Relaxed structures: P63/m LaBr3(10-10) on P4mm BaTiO3(210)

2 cells of LaBr3(10-10) on 2 of BaTiO3(210), with [1-210] along [001]; the film is strained by +1.3% and −1.5% in the plane and +0.8% along its normal. The learned potential PET-MAD placed the film on the substrate, for up to three pairs of terminations. DFT then relaxed up to 6 Å on each side of the interface, with the rest of the substrate held and the rest of the film rigid, and the same atoms of each slab alone.

The interface (22 Ba, 36 Br, 12 La, 66 O and 22 Ti atoms), relaxed in r2SCAN+rVV10:
158
Lattice="8.0758 0 0 0 8.891 0 0 0 53.76" pbc="T T F"
O 3.878 2.6 6.588
O 7.916 2.6 6.588
Ti 2.057 2.871 7.021
Ti 6.095 2.871 7.021
O 1.995 7.292 7.032
O 6.033 7.292 7.032
Ba 4.03 8.812 7.669
Ba 8.068 8.812 7.669
O 1.975 4.438 7.767
O 6.013 4.438 7.767
O 1.952 1.781 8.422
O 5.99 1.781 8.422
Ti 2.083 6.333 8.477
Ti 6.121 6.333 8.477
O 3.945 6.262 8.702
O 7.983 6.262 8.702
Ba 0.004 3.646 9.609
Ba 4.042 3.646 9.609
O 1.95 8.058 9.579
O 5.988 8.058 9.579
O 3.93 0.906 10.373
O 7.968 0.906 10.373
Ti 2.094 0.82 10.51
Ti 6.132 0.82 10.51
O 1.968 5.273 10.523
O 6.005 5.273 10.523
O 1.96 2.625 11.296
O 5.998 2.625 11.296
Ba 0.011 7.054 11.291
Ba 4.049 7.054 11.291
O 1.974 0 12.223
O 6.012 0 12.223
Ti 2.087 4.446 12.223
O 3.953 4.446 12.223
Ti 6.125 4.446 12.223
O 7.991 4.446 12.223
Ba 0.013 1.778 13.112
Ba 4.051 1.778 13.112
O 1.974 6.224 13.112
O 6.012 6.224 13.112
O 1.974 3.556 14.002
O 6.012 3.556 14.002
Ti 2.087 8.002 14.002
O 3.953 8.002 14.002
Ti 6.125 8.002 14.002
O 7.991 8.002 14.002
O 1.974 0.889 14.891
O 6.012 0.889 14.891
Ba 0.013 5.335 14.891
Ba 4.051 5.335 14.891
Ti 2.087 2.667 15.78
O 3.953 2.667 15.78
Ti 6.125 2.667 15.78
O 7.991 2.667 15.78
O 1.974 7.113 15.78
O 6.012 7.113 15.78
Ba 0.013 0 16.669
Ba 4.051 0 16.669
O 1.974 4.446 16.669
O 6.012 4.446 16.669
O 1.974 1.778 17.558
O 6.012 1.778 17.558
Ti 2.087 6.224 17.558
O 3.953 6.224 17.558
Ti 6.125 6.224 17.558
O 7.991 6.224 17.558
Ba 0.013 3.556 18.447
Ba 4.051 3.556 18.447
O 1.974 8.002 18.447
O 6.012 8.002 18.447
Ti 2.087 0.889 19.336
O 3.953 0.889 19.336
Ti 6.125 0.889 19.336
O 7.991 0.889 19.336
O 1.974 5.335 19.336
O 6.012 5.335 19.336
O 1.967 2.694 20.236
O 6.006 2.688 20.232
Ba 0.008 7.14 20.241
Ba 4.047 7.148 20.241
O 1.964 0.047 21.078
O 6.006 0.04 21.073
Ti 2.084 4.484 21.064
Ti 6.159 4.483 21.08
O 3.93 4.445 21.151
O 7.991 4.433 21.157
Ba 0.005 1.741 21.983
Ba 4.044 1.721 21.984
O 1.944 6.18 22
O 6 6.186 21.963
O 6.005 3.509 22.942
O 3.926 7.994 22.889
Ti 6.136 7.962 22.944
O 8.011 7.99 22.868
O 2.003 3.524 22.958
Ti 2.01 7.936 22.963
Ba 4.056 5.365 23.746
O 1.875 0.81 23.934
O 6.005 0.821 23.893
Ba 0.003 5.316 24.131
O 6.052 7.107 24.51
Ti 2.054 2.666 24.552
Ti 6.123 2.658 24.57
O 1.93 7.119 24.584
O 3.892 2.356 24.837
O 7.986 2.575 24.753
Ba 3.996 8.627 25.508
O 5.663 4.118 25.583
O 2.178 4.121 25.699
Ba 0.003 8.722 25.684
La 3.949 3.903 27.068
Br 5.914 1.513 27.411
Br 5.761 6.564 27.474
Br 2.291 1.365 27.897
Br 2.359 6.518 28.215
Br 7.673 3.977 29.484
La 4.509 8.313 29.587
Br 7.619 8.428 29.64
Br 5.151 1.861 31.024
Br 5.193 6.062 31.189
La 0.12 1.837 31.602
La 0.188 6.104 31.562
Br 2.269 3.94 31.669
Br 2.327 8.438 31.691
Br 6.982 3.977 33.272
Br 6.982 8.423 33.272
Br 1.432 1.738 34.481
Br 1.432 6.183 34.481
Br 6.121 1.754 35.96
Br 6.121 6.199 35.96
La 0.168 3.967 36.199
La 0.168 8.413 36.199
Br 3.343 3.965 36.555
Br 3.343 8.41 36.555
Br 1.033 1.748 38.154
Br 1.033 6.193 38.154
La 4.208 1.745 38.511
La 4.208 6.19 38.511
Br 6.332 3.962 38.749
Br 6.332 8.408 38.749
Br 2.944 3.977 40.229
Br 2.944 8.423 40.229
Br 5.47 1.738 41.438
Br 5.47 6.183 41.438
Br 2.118 1.74 42.909
Br 2.118 6.186 42.909
La 4.231 3.963 43.159
La 4.231 8.409 43.159
Br 7.402 3.966 43.426
Br 7.402 8.411 43.426
Br 5.117 1.741 45.108
Br 5.117 6.186 45.108
La 0.153 1.744 45.386
La 0.153 6.19 45.386
Br 2.341 3.965 45.709
Br 2.341 8.411 45.709
Br 7.295 3.967 47.193
Br 7.295 8.412 47.193

The strained slab of P63/m LaBr3(10-10) alone (36 Br and 12 La atoms), relaxed in r2SCAN+rVV10:
48
Lattice="8.0758 0 0 0 8.891 0 0 0 33.6" pbc="T T F"
Br 5.159 1.745 6.968
Br 5.158 6.19 6.967
Br 2.032 1.744 8.434
Br 2.031 6.189 8.434
La 4.222 3.967 8.784
La 4.222 8.413 8.784
Br 7.335 3.965 9.033
Br 7.335 8.411 9.033
Br 5.043 1.745 10.744
Br 5.043 6.19 10.744
La 0.144 1.743 10.988
La 0.144 6.189 10.987
Br 2.266 3.963 11.248
Br 2.266 8.409 11.248
Br 6.982 3.969 12.716
Br 6.982 8.415 12.716
Br 1.432 1.73 13.925
Br 1.432 6.175 13.925
Br 6.121 1.746 15.404
Br 6.121 6.191 15.404
La 0.168 3.959 15.643
La 0.168 8.405 15.643
Br 3.343 3.957 15.999
Br 3.343 8.402 15.999
Br 1.033 1.74 17.598
Br 1.033 6.186 17.598
La 4.208 1.737 17.955
La 4.208 6.182 17.955
Br 6.332 3.955 18.194
Br 6.332 8.4 18.194
Br 2.944 3.969 19.673
Br 2.944 8.415 19.673
Br 5.47 1.73 20.882
Br 5.47 6.175 20.882
Br 2.118 1.733 22.353
Br 2.118 6.178 22.353
La 4.231 3.955 22.603
La 4.231 8.401 22.603
Br 7.402 3.958 22.87
Br 7.402 8.403 22.87
Br 5.117 1.733 24.552
Br 5.117 6.178 24.552
La 0.153 1.736 24.83
La 0.153 6.182 24.83
Br 2.341 3.958 25.153
Br 2.341 8.403 25.153
Br 7.295 3.959 26.637
Br 7.295 8.405 26.637

The interface (22 Ba, 36 Br, 12 La, 66 O and 22 Ti atoms), relaxed in r2SCAN+rVV10:
158
Lattice="8.0758 0 0 0 8.891 0 0 0 53.76" pbc="T T F"
O 1.963 1.147 6.872
O 6.001 1.147 6.872
Ba 4.011 5.435 7.004
Ba 8.049 5.435 7.004
O 3.969 2.899 7.66
O 8.007 2.899 7.66
O 1.975 7.042 7.726
O 6.013 7.042 7.726
Ti 2.055 2.573 7.849
Ti 6.093 2.573 7.849
Ba 0.012 0.02 8.304
Ba 4.05 0.02 8.304
O 1.955 4.552 8.459
O 5.993 4.552 8.459
Ti 2.047 6.312 9.435
Ti 6.085 6.312 9.435
O 1.974 1.81 9.511
O 6.012 1.81 9.511
O 3.962 6.265 9.467
O 8 6.265 9.467
Ba 0.009 3.605 10.406
Ba 4.047 3.605 10.406
O 1.954 8.04 10.353
O 5.992 8.04 10.353
O 3.939 0.886 11.233
O 7.977 0.886 11.233
Ti 2.115 0.859 11.272
Ti 6.153 0.859 11.272
O 1.971 5.321 11.273
O 6.009 5.321 11.273
O 1.974 2.667 12.142
O 6.012 2.667 12.142
Ba 0.013 7.113 12.142
Ba 4.051 7.113 12.142
O 1.974 0 13.032
O 6.012 0 13.032
Ti 2.087 4.446 13.032
O 3.953 4.446 13.032
Ti 6.125 4.446 13.032
O 7.991 4.446 13.032
Ba 0.013 1.778 13.921
Ba 4.051 1.778 13.921
O 1.974 6.224 13.921
O 6.012 6.224 13.921
O 1.974 3.556 14.81
O 6.012 3.556 14.81
Ti 2.087 8.002 14.81
O 3.953 8.002 14.81
Ti 6.125 8.002 14.81
O 7.991 8.002 14.81
O 1.974 0.889 15.699
O 6.012 0.889 15.699
Ba 0.013 5.335 15.699
Ba 4.051 5.335 15.699
Ti 2.087 2.667 16.588
O 3.953 2.667 16.588
Ti 6.125 2.667 16.588
O 7.991 2.667 16.588
O 1.974 7.113 16.588
O 6.012 7.113 16.588
Ba 0.013 0 17.477
Ba 4.051 0 17.477
O 1.974 4.446 17.477
O 6.012 4.446 17.477
O 1.974 1.778 18.366
O 6.012 1.778 18.366
Ti 2.087 6.224 18.366
O 3.953 6.224 18.366
Ti 6.125 6.224 18.366
O 7.991 6.224 18.366
Ba 0.013 3.556 19.255
Ba 4.051 3.556 19.255
O 1.974 8.002 19.255
O 6.012 8.002 19.255
Ti 2.087 0.889 20.144
O 3.953 0.889 20.144
Ti 6.125 0.889 20.144
O 7.991 0.889 20.144
O 1.974 5.335 20.144
O 6.012 5.335 20.144
O 1.964 2.713 21.072
O 6 2.711 21.098
Ba 0.02 7.165 21.076
Ba 4.036 7.176 21.07
O 1.965 0.067 21.838
O 6.008 0.056 21.829
Ti 6.116 4.534 21.845
Ti 2.098 4.517 21.886
O 3.948 4.432 21.991
O 7.952 4.415 22.036
Ba 0.006 1.694 22.704
Ba 4.037 1.709 22.77
O 1.954 6.169 22.788
O 5.99 6.164 22.803
O 3.958 7.976 23.633
O 8.001 7.963 23.646
Ti 6.106 7.927 23.85
O 2.021 3.57 23.948
Ti 2.077 7.934 23.89
O 5.878 3.543 24.161
O 6.077 0.942 24.502
O 2.034 0.891 24.589
Ba 3.994 5.439 24.711
Ba 8.044 5.495 24.789
O 2.006 6.992 25.347
O 6.002 7.057 25.337
Ti 1.805 2.464 25.36
Ti 6.268 2.401 25.455
O 8.042 2.698 25.708
O 3.054 2.913 26.6
Br 5.748 4.58 27.307
Br 5.419 0.681 27.39
Br 2.093 5.36 28.514
Br 2.017 0.304 28.598
La 3.746 2.802 28.706
La 4.311 7.306 29.193
Br 7.346 7.222 29.336
Br 7.632 2.755 29.389
Br 5.055 4.93 30.86
Br 5.044 0.656 30.97
La 0.165 0.573 31.3
La 0.142 4.992 31.299
Br 2.297 2.814 31.53
Br 2.301 7.218 31.584
Br 6.953 2.794 33.007
Br 6.953 7.239 33.007
Br 1.403 0.554 34.215
Br 1.403 5 34.215
Br 6.092 0.571 35.695
Br 6.092 5.016 35.695
La 0.139 2.784 35.933
La 0.139 7.229 35.933
Br 3.314 2.781 36.289
Br 3.314 7.227 36.289
Br 1.004 0.565 37.889
Br 1.004 5.01 37.889
La 4.179 0.561 38.245
La 4.179 5.007 38.245
Br 6.303 2.779 38.484
Br 6.303 7.225 38.484
Br 2.915 2.794 39.964
Br 2.915 7.239 39.964
Br 5.441 0.554 41.172
Br 5.441 5 41.172
Br 2.09 0.557 42.644
Br 2.09 5.003 42.644
La 4.202 2.78 42.894
La 4.202 7.225 42.894
Br 7.373 2.782 43.16
Br 7.373 7.228 43.16
Br 5.088 0.557 44.842
Br 5.088 5.003 44.842
La 0.125 0.561 45.121
La 0.125 5.006 45.121
Br 2.312 2.782 45.443
Br 2.312 7.228 45.443
Br 7.266 2.784 46.928
Br 7.266 7.229 46.928
